Relaxed crystal structures

NbCd3 (Pm-3m), relaxed in r2SCAN:
{"group": "Pm-3m", "cell": {"a": 4.272}, "sites": [["Nb", "1a", 0, 0, 0], ["Cd", "3c", 0, 0.5, 0.5]]}

NbAl3 (Pm-3m), relaxed in r2SCAN:
{"group": "Pm-3m", "cell": {"a": 3.973}, "sites": [["Nb", "1a", 0, 0, 0], ["Al", "3c", 0, 0.5, 0.5]]}

Ti3Nb (Fm-3m), relaxed in r2SCAN:
{"group": "Fm-3m", "cell": {"a": 6.57}, "sites": [["Nb", "4a", 0, 0, 0], ["Ti", "4b", 0.5, 0.5, 0.5], ["Ti", "8c", 0.25, 0.25, 0.25]]}
